Relaxed crystal structures

OsIn32As7P24 (P2), relaxed in r2SCAN+rVV10:
{"group": "P2", "cell": {"a": 11.866, "b": 11.882, "c": 11.869, "beta": 90.12}, "sites": [["Os", "1a", 0, 0, 0], ["In", "2e", 0.1183, 0.1377, 0.125], ["In", "2e", 0.1243, 0.38, 0.8774], ["In", "2e", 0.1237, 0.8799, 0.377], ["In", "2e", 0.1254, 0.635, 0.6244], ["In", "2e", 0.126, 0.1304, 0.6239], ["In", "2e", 0.1257, 0.6303, 0.1241], ["In", "2e", 0.1279, 0.3794, 0.3729], ["In", "2e", 0.1275, 0.8764, 0.8685], ["In", "2e", 0.3727, 0.3783, 0.1273], ["In", "2e", 0.3745, 0.1306, 0.8758], ["In", "2e", 0.3737, 0.8787, 0.627], ["In", "2e", 0.3749, 0.1349, 0.3734], ["In", "2e", 0.3748, 0.6306, 0.3751], ["In", "2e", 0.3764, 0.6352, 0.8746], ["In", "2e", 0.3764, 0.8795, 0.1224], ["In", "2e", 0.3774, 0.3788, 0.6225], ["As", "1b", 0, 0.5052, 0.5], ["As", "1c", 0.5, 0.5045, 0], ["As", "1d", 0.5, 0.0059, 0.5], ["As", "2e", 0.2481, 0.0067, 0.2477], ["As", "2e", 0.2509, 0.5061, 0.7496], ["P", "1a", 0, 0.5058, 0], ["P", "1b", 0, 0.006, 0.5], ["P", "1c", 0.5, 0.0061, 0], ["P", "1d", 0.5, 0.5062, 0.5], ["P", "2e", 0.0022, 0.7541, 0.2512], ["P", "2e", 0.0031, 0.2581, 0.7476], ["P", "2e", 0.2495, 0.2554, 0.0003], ["P", "2e", 0.2504, 0.2557, 0.4994], ["P", "2e", 0.2503, 0.5059, 0.2497], ["P", "2e", 0.2504, 0.7553, 0.9996], ["P", "2e", 0.251, 0.0063, 0.749], ["P", "2e", 0.2505, 0.7562, 0.4997], ["P", "2e", 0.499, 0.2556, 0.7508], ["P", "2e", 0.4985, 0.7563, 0.2503]]}

PtIn32As7P24 (Cmm2), relaxed in r2SCAN+rVV10:
{"group": "Cmm2", "cell": {"a": 16.718, "b": 16.737, "c": 11.945}, "sites": [["Pt", "2a", 0, 0, 0], ["In", "4d", 0.1177, 0, 0.1412], ["In", "4d", 0.1264, 0, 0.6235], ["In", "4d", 0.3729, 0, 0.1296], ["In", "4d", 0.3754, 0, 0.6269], ["In", "4e", 0, 0.1222, 0.8653], ["In", "4e", 0, 0.1247, 0.3784], ["In", "4e", 0, 0.3714, 0.8757], ["In", "4e", 0, 0.3777, 0.3738], ["In", "8f", 0.1242, 0.2494, 0.1245], ["In", "8f", 0.1258, 0.2515, 0.6319], ["In", "8f", 0.2493, 0.1261, 0.8769], ["In", "8f", 0.2486, 0.3768, 0.3741], ["As", "2b", 0, 0.5, 0.0015], ["As", "4c", 0.25, 0.25, 0.5011], ["As", "4d", 0.2432, 0, 0.0058], ["As", "4e", 0, 0.2521, 0.5038], ["P", "2a", 0, 0, 0.5018], ["P", "2b", 0, 0.5, 0.5017], ["P", "4c", 0.25, 0.25, 0.0018], ["P", "4d", 0.2515, 0, 0.4999], ["P", "4e", 0, 0.245, 0.9983], ["P", "8f", 0.1245, 0.3743, 0.2497], ["P", "8f", 0.1246, 0.1276, 0.255], ["P", "8f", 0.1255, 0.3761, 0.7537], ["P", "8f", 0.1272, 0.1244, 0.7485]]}

CuIn32As7P24 (Cmm2), relaxed in r2SCAN+rVV10:
{"group": "Cmm2", "cell": {"a": 16.603, "b": 16.629, "c": 12.044}, "sites": [["Cu", "2a", 0, 0, 0], ["In", "4d", 0.1048, 0, 0.1513], ["In", "4d", 0.1284, 0, 0.6203], ["In", "4d", 0.3697, 0, 0.128], ["In", "4d", 0.3761, 0, 0.6287], ["In", "4e", 0, 0.1113, 0.857], ["In", "4e", 0, 0.1274, 0.3832], ["In", "4e", 0, 0.3687, 0.878], ["In", "4e", 0, 0.3784, 0.3725], ["In", "8f", 0.1231, 0.2477, 0.1233], ["In", "8f", 0.1265, 0.253, 0.6334], ["In", "8f", 0.2474, 0.3763, 0.3738], ["In", "8f", 0.2477, 0.1246, 0.8795], ["As", "2b", 0, 0.5, 0.0022], ["As", "4c", 0.25, 0.25, 0.5015], ["As", "4d", 0.2339, 0, 0.0114], ["As", "4e", 0, 0.255, 0.5069], ["P", "2a", 0, 0, 0.5021], ["P", "2b", 0, 0.5, 0.502], ["P", "4c", 0.25, 0.25, 0.0021], ["P", "4d", 0.2539, 0, 0.4985], ["P", "4e", 0, 0.2372, 0.9947], ["P", "8f", 0.1243, 0.1289, 0.2588], ["P", "8f", 0.1241, 0.3737, 0.2475], ["P", "8f", 0.1262, 0.3768, 0.757], ["P", "8f", 0.1285, 0.1242, 0.7456]]}

TcIn32As7P24 (P1), relaxed in r2SCAN+rVV10:
{"group": "P1", "cell": {"a": 11.771, "b": 11.841, "c": 11.877, "alpha": 89.74, "beta": 90.49, "gamma": 89.44}, "sites": [["In", "1a", 0.75, 0.5004, 0.25], ["In", "1a", 0.7434, 0.0275, 0.2411], ["In", "1a", 0.7496, 0.7734, 0.5269], ["In", "1a", -0.0078, 0.7742, 0.2476], ["In", "1a", 0.5008, 0.0123, 0.4892], ["In", "1a", 0.4908, 0.5309, 0.491], ["In", "1a", 0.485, 0.2818, 0.7428], ["In", "1a", 0.7429, 0.2795, 0.4948], ["In", "1a", 0.2329, 0.5278, 0.7353], ["In", "1a", 0.2412, 0.0319, 0.7389], ["In", "1a", 0.2374, 0.7804, -0.0031], ["In", "1a", 0.4867, 0.7808, 0.747], ["In", "1a", -0.0068, 0.0269, -0.0101], ["In", "1a", -0.0108, 0.5301, -0.007], ["In", "1a", 0.9928, 0.2795, 0.247], ["In", "1a", 0.2425, 0.284, 0.9879], ["In", "1a", -0.0587, 0.5673, 0.4499], ["In", "1a", -0.0106, 0.0292, 0.4918], ["In", "1a", 0.9946, 0.7785, 0.7467], ["In", "1a", 0.2386, 0.7782, 0.4943], ["In", "1a", 0.7382, 0.028, 0.7497], ["In", "1a", 0.7405, 0.5242, 0.7446], ["In", "1a", 0.7363, 0.2757, -0.0061], ["In", "1a", -0.0099, 0.2913, 0.7301], ["In", "1a", 0.4967, 0.5256, 0.0003], ["In", "1a", 0.4885, 0.029, -0.0065], ["In", "1a", 0.4849, 0.7788, 0.2451], ["In", "1a", 0.7449, 0.7817, 0.9909], ["In", "1a", 0.24, 0.0236, 0.2442], ["In", "1a", 0.2364, 0.5262, 0.2447], ["In", "1a", 0.2313, 0.288, 0.4917], ["In", "1a", 0.4873, 0.275, 0.2411], ["Tc", "1a", 0.7858, 0.7097, 0.3186], ["As", "1a", 0.6134, 0.152, 0.6171], ["As", "1a", 0.3621, 0.6501, 0.8706], ["As", "1a", 0.1183, 0.1556, 0.1164], ["As", "1a", 0.0984, 0.649, 0.6027], ["As", "1a", 0.8688, 0.1606, 0.8631], ["As", "1a", 0.6287, 0.6565, 0.1303], ["As", "1a", 0.3648, 0.15, 0.3728], ["P", "1a", 0.8642, 0.1545, 0.3669], ["P", "1a", 0.8691, 0.9045, 0.116], ["P", "1a", 0.6335, 0.8845, 0.3614], ["P", "1a", 0.6088, 0.6511, 0.627], ["P", "1a", 0.6096, 0.3965, 0.3697], ["P", "1a", 0.3633, 0.407, 0.6142], ["P", "1a", 0.3645, 0.1549, 0.8663], ["P", "1a", 0.3655, 0.9028, 0.6159], ["P", "1a", 0.1197, 0.9055, 0.8657], ["P", "1a", 0.114, 0.6537, 0.1182], ["P", "1a", 0.1127, 0.4069, 0.8648], ["P", "1a", 0.8689, 0.3957, 0.1121], ["P", "1a", 0.1133, 0.157, 0.6146], ["P", "1a", 0.114, 0.9034, 0.3683], ["P", "1a", 0.8703, 0.9115, 0.6287], ["P", "1a", 0.8646, 0.6541, 0.8662], ["P", "1a", 0.8647, 0.4186, 0.6036], ["P", "1a", 0.6139, 0.4023, 0.8685], ["P", "1a", 0.6137, 0.1518, 0.1184], ["P", "1a", 0.6129, 0.9037, 0.87], ["P", "1a", 0.3645, 0.9042, 0.1175], ["P", "1a", 0.362, 0.6538, 0.3674], ["P", "1a", 0.3645, 0.4049, 0.1189], ["P", "1a", 0.1, 0.4179, 0.3709]]}

RuIn32As7P24 (P1), relaxed in r2SCAN+rVV10:
{"group": "P1", "cell": {"a": 11.786, "b": 11.788, "c": 11.883, "alpha": 89.75, "beta": 90.63, "gamma": 89.53}, "sites": [["In", "1a", 0.75, 0.5004, 0.25], ["In", "1a", 0.7398, 0.0089, 0.2392], ["In", "1a", 0.7364, 0.751, 0.5248], ["In", "1a", -0.0082, 0.751, 0.2406], ["In", "1a", 0.4959, -0.004, 0.4857], ["In", "1a", 0.4859, 0.511, 0.4873], ["In", "1a", 0.4804, 0.2631, 0.7392], ["In", "1a", 0.7386, 0.2639, 0.4897], ["In", "1a", 0.2271, 0.509, 0.7303], ["In", "1a", 0.2357, 0.014, 0.7355], ["In", "1a", 0.2343, 0.7631, -0.0074], ["In", "1a", 0.481, 0.7639, 0.7443], ["In", "1a", -0.0126, 0.0067, -0.0118], ["In", "1a", -0.0151, 0.5106, -0.011], ["In", "1a", 0.9872, 0.2638, 0.2435], ["In", "1a", 0.2373, 0.2648, 0.9844], ["In", "1a", -0.0635, 0.5543, 0.4452], ["In", "1a", -0.0166, 0.0088, 0.4872], ["In", "1a", 0.9887, 0.7608, 0.7428], ["In", "1a", 0.2348, 0.7609, 0.4898], ["In", "1a", 0.7342, 0.0106, 0.7449], ["In", "1a", 0.7366, 0.5046, 0.7423], ["In", "1a", 0.7328, 0.2596, -0.0063], ["In", "1a", -0.0151, 0.2724, 0.7259], ["In", "1a", 0.4902, 0.5063, -0.0052], ["In", "1a", 0.4846, 0.0115, -0.0095], ["In", "1a", 0.4818, 0.7608, 0.2423], ["In", "1a", 0.7394, 0.7631, 0.9863], ["In", "1a", 0.2358, 0.0068, 0.2403], ["In", "1a", 0.2336, 0.507, 0.2414], ["In", "1a", 0.2252, 0.2694, 0.4878], ["In", "1a", 0.4868, 0.2596, 0.2384], ["Ru", "1a", 0.789, 0.708, 0.3188], ["As", "1a", 0.6098, 0.1357, 0.6127], ["As", "1a", 0.3562, 0.632, 0.8657], ["As", "1a", 0.1119, 0.138, 0.1134], ["As", "1a", 0.0935, 0.6328, 0.5984], ["As", "1a", 0.8639, 0.1427, 0.8616], ["As", "1a", 0.6209, 0.6386, 0.1233], ["As", "1a", 0.3612, 0.1344, 0.3684], ["P", "1a", 0.8601, 0.1373, 0.3637], ["P", "1a", 0.8632, 0.8825, 0.1152], ["P", "1a", 0.6293, 0.8666, 0.3598], ["P", "1a", 0.6005, 0.6295, 0.6276], ["P", "1a", 0.61, 0.3847, 0.3639], ["P", "1a", 0.3578, 0.3878, 0.6105], ["P", "1a", 0.3598, 0.1364, 0.863], ["P", "1a", 0.3608, 0.8858, 0.6123], ["P", "1a", 0.1142, 0.8874, 0.8625], ["P", "1a", 0.1132, 0.6331, 0.1119], ["P", "1a", 0.108, 0.3878, 0.8605], ["P", "1a", 0.8623, 0.3833, 0.1127], ["P", "1a", 0.1073, 0.1375, 0.6103], ["P", "1a", 0.1093, 0.8846, 0.3633], ["P", "1a", 0.8628, 0.8904, 0.6227], ["P", "1a", 0.8603, 0.6358, 0.8629], ["P", "1a", 0.861, 0.4025, 0.5993], ["P", "1a", 0.6095, 0.3829, 0.8656], ["P", "1a", 0.6104, 0.1334, 0.1161], ["P", "1a", 0.6086, 0.8869, 0.8659], ["P", "1a", 0.3608, 0.8866, 0.1147], ["P", "1a", 0.3582, 0.6359, 0.3641], ["P", "1a", 0.3604, 0.3854, 0.1153], ["P", "1a", 0.0951, 0.4018, 0.3678]]}

RuIn32As7P24 (P1), relaxed in HSEsol:
{"group": "P1", "cell": {"a": 11.661, "b": 11.797, "c": 11.815, "alpha": 89.57, "beta": 90.4, "gamma": 89.55}, "sites": [["In", "1a", 0.75, 0.5004, 0.25], ["In", "1a", 0.7354, 0.0276, 0.2473], ["In", "1a", 0.7498, 0.7799, 0.5304], ["In", "1a", -0.0282, 0.7709, 0.2575], ["In", "1a", 0.4938, 0.0119, 0.495], ["In", "1a", 0.4868, 0.5318, 0.4959], ["In", "1a", 0.4791, 0.2816, 0.7489], ["In", "1a", 0.7352, 0.2789, 0.4991], ["In", "1a", 0.2285, 0.5274, 0.7411], ["In", "1a", 0.235, 0.0311, 0.7455], ["In", "1a", 0.23, 0.7789, 0.0054], ["In", "1a", 0.4812, 0.7801, 0.7508], ["In", "1a", -0.0128, 0.0253, -0.0026], ["In", "1a", -0.0156, 0.5296, -0.0018], ["In", "1a", 0.987, 0.2771, 0.2528], ["In", "1a", 0.2365, 0.2834, 0.9942], ["In", "1a", -0.0653, 0.5632, 0.459], ["In", "1a", -0.0153, 0.0301, 0.4982], ["In", "1a", 0.9885, 0.7781, 0.7546], ["In", "1a", 0.2305, 0.7782, 0.4991], ["In", "1a", 0.7311, 0.0285, 0.7558], ["In", "1a", 0.7332, 0.5257, 0.7502], ["In", "1a", 0.7293, 0.2749, -0.0014], ["In", "1a", -0.0159, 0.2902, 0.737], ["In", "1a", 0.4909, 0.5259, 0.0074], ["In", "1a", 0.4813, 0.0282, 0], ["In", "1a", 0.479, 0.7774, 0.253], ["In", "1a", 0.737, 0.7815, 0.9963], ["In", "1a", 0.2324, 0.0206, 0.2509], ["In", "1a", 0.2285, 0.527, 0.2503], ["In", "1a", 0.2266, 0.288, 0.4977], ["In", "1a", 0.4814, 0.2764, 0.2472], ["Ru", "1a", 0.7684, 0.702, 0.33], ["As", "1a", 0.6064, 0.1514, 0.6227], ["As", "1a", 0.3564, 0.6505, 0.8774], ["As", "1a", 0.1129, 0.1539, 0.1227], ["As", "1a", 0.0915, 0.6488, 0.6099], ["As", "1a", 0.8624, 0.1589, 0.8701], ["As", "1a", 0.6243, 0.6573, 0.1388], ["As", "1a", 0.3582, 0.1492, 0.3778], ["P", "1a", 0.8574, 0.1534, 0.3732], ["P", "1a", 0.8594, 0.9043, 0.1222], ["P", "1a", 0.6286, 0.883, 0.3675], ["P", "1a", 0.6065, 0.654, 0.6291], ["P", "1a", 0.6064, 0.3993, 0.373], ["P", "1a", 0.359, 0.4075, 0.6195], ["P", "1a", 0.3581, 0.1545, 0.8724], ["P", "1a", 0.358, 0.9019, 0.6213], ["P", "1a", 0.1139, 0.9045, 0.8733], ["P", "1a", 0.1026, 0.6547, 0.1277], ["P", "1a", 0.1075, 0.4064, 0.8701], ["P", "1a", 0.8656, 0.3918, 0.115], ["P", "1a", 0.1082, 0.1576, 0.621], ["P", "1a", 0.1028, 0.9001, 0.3734], ["P", "1a", 0.8671, 0.914, 0.6379], ["P", "1a", 0.8578, 0.6535, 0.8731], ["P", "1a", 0.856, 0.4165, 0.6109], ["P", "1a", 0.6072, 0.4028, 0.8746], ["P", "1a", 0.6061, 0.152, 0.1242], ["P", "1a", 0.6053, 0.9036, 0.8753], ["P", "1a", 0.3584, 0.9023, 0.1249], ["P", "1a", 0.3546, 0.6529, 0.3741], ["P", "1a", 0.3573, 0.4054, 0.1253], ["P", "1a", 0.0933, 0.4163, 0.3766]]}

AuIn32As7P24 (Cmm2), relaxed in r2SCAN+rVV10:
{"group": "Cmm2", "cell": {"a": 16.638, "b": 16.662, "c": 12.054}, "sites": [["Au", "2a", 0, 0, 0], ["In", "4d", 0.1105, 0, 0.1563], ["In", "4d", 0.1283, 0, 0.6205], ["In", "4d", 0.3705, 0, 0.1285], ["In", "4d", 0.376, 0, 0.6288], ["In", "4e", 0, 0.117, 0.8526], ["In", "4e", 0, 0.1273, 0.3836], ["In", "4e", 0, 0.3696, 0.8781], ["In", "4e", 0, 0.3783, 0.3732], ["In", "8f", 0.1232, 0.2481, 0.1234], ["In", "8f", 0.1269, 0.2535, 0.6332], ["In", "8f", 0.2469, 0.376, 0.3746], ["In", "8f", 0.2481, 0.1246, 0.88], ["As", "2b", 0, 0.5, 0.0026], ["As", "4c", 0.25, 0.25, 0.5018], ["As", "4d", 0.2356, 0, 0.0118], ["As", "4e", 0, 0.2549, 0.5074], ["P", "2a", 0, 0, 0.5024], ["P", "2b", 0, 0.5, 0.5024], ["P", "4c", 0.25, 0.25, 0.0024], ["P", "4d", 0.2538, 0, 0.4987], ["P", "4e", 0, 0.2389, 0.995], ["P", "8f", 0.124, 0.3738, 0.2481], ["P", "8f", 0.1248, 0.1301, 0.2605], ["P", "8f", 0.1262, 0.3769, 0.7571], ["P", "8f", 0.1297, 0.1248, 0.7448]]}

AgIn32As7P24 (Cmm2), relaxed in r2SCAN+rVV10:
{"group": "Cmm2", "cell": {"a": 16.626, "b": 16.661, "c": 12.063}, "sites": [["Ag", "2a", 0, 0, 0], ["In", "4d", 0.1085, 0, 0.159], ["In", "4d", 0.1284, 0, 0.6217], ["In", "4d", 0.37, 0, 0.1296], ["In", "4d", 0.376, 0, 0.6302], ["In", "4e", 0, 0.1171, 0.8528], ["In", "4e", 0, 0.1278, 0.3855], ["In", "4e", 0, 0.3696, 0.8795], ["In", "4e", 0, 0.3784, 0.3743], ["In", "8f", 0.1232, 0.2481, 0.1246], ["In", "8f", 0.1271, 0.2538, 0.6345], ["In", "8f", 0.2469, 0.376, 0.3758], ["In", "8f", 0.2478, 0.1244, 0.8817], ["As", "2b", 0, 0.5, 0.0041], ["As", "4c", 0.25, 0.25, 0.5028], ["As", "4d", 0.2343, 0, 0.0139], ["As", "4e", 0, 0.2553, 0.5091], ["P", "2a", 0, 0, 0.5036], ["P", "2b", 0, 0.5, 0.5037], ["P", "4c", 0.25, 0.25, 0.0037], ["P", "4d", 0.2539, 0, 0.4998], ["P", "4e", 0, 0.2387, 0.9959], ["P", "8f", 0.1239, 0.3738, 0.2492], ["P", "8f", 0.1247, 0.1303, 0.2621], ["P", "8f", 0.1264, 0.3771, 0.7587], ["P", "8f", 0.1299, 0.125, 0.7456]]}

PdIn32As7P24 (Cm), relaxed in r2SCAN+rVV10:
{"group": "Cm", "cell": {"a": 16.701, "b": 16.731, "c": 11.948, "beta": 90.2}, "sites": [["Pd", "2a", 0, 0, 0], ["In", "2a", 0.1072, 0, 0.8456], ["In", "2a", 0.1135, 0, 0.3721], ["In", "2a", 0.3602, 0, 0.8671], ["In", "2a", 0.3628, 0, 0.3688], ["In", "2a", 0.6121, 0, 0.3699], ["In", "2a", 0.6157, 0, 0.867], ["In", "2a", 0.8608, 0, 0.3738], ["In", "2a", 0.8787, 0, 0.8652], ["In", "4b", 0.1117, 0.2492, 0.8722], ["In", "4b", 0.1134, 0.2515, 0.3647], ["In", "4b", 0.2357, 0.126, 0.1187], ["In", "4b", 0.2373, 0.3745, 0.1191], ["In", "4b", 0.2374, 0.3775, 0.6247], ["In", "4b", 0.24, 0.1238, 0.6203], ["In", "4b", 0.3615, 0.2479, 0.364], ["In", "4b", 0.3634, 0.2508, 0.8712], ["In", "4b", 0.4849, 0.3777, 0.1315], ["In", "4b", 0.4871, 0.1285, 0.1205], ["In", "4b", 0.4867, 0.3749, 0.6176], ["In", "4b", 0.4878, 0.1223, 0.6227], ["As", "2a", 0.2292, 0, 0.9891], ["As", "2a", 0.4881, 0, 0.9946], ["As", "2a", 0.7463, 0, 0.9896], ["As", "4b", 0.2382, 0.2513, 0.4956], ["As", "4b", 0.4874, 0.2476, 0.4921], ["P", "2a", 0.2391, 0, 0.4955], ["P", "2a", 0.4875, 0, 0.4946], ["P", "2a", 0.736, 0, 0.4974], ["P", "2a", 0.9876, 0, 0.4947], ["P", "4b", 0.1124, 0.3742, 0.7471], ["P", "4b", 0.1131, 0.1293, 0.7381], ["P", "4b", 0.1127, 0.3762, 0.2429], ["P", "4b", 0.1137, 0.1245, 0.2472], ["P", "4b", 0.2378, 0.2502, 0.9946], ["P", "4b", 0.359, 0.3755, 0.2488], ["P", "4b", 0.3614, 0.1236, 0.2417], ["P", "4b", 0.3634, 0.1256, 0.7466], ["P", "4b", 0.3643, 0.3744, 0.7446], ["P", "4b", 0.4875, 0.2552, 0.9982]]}
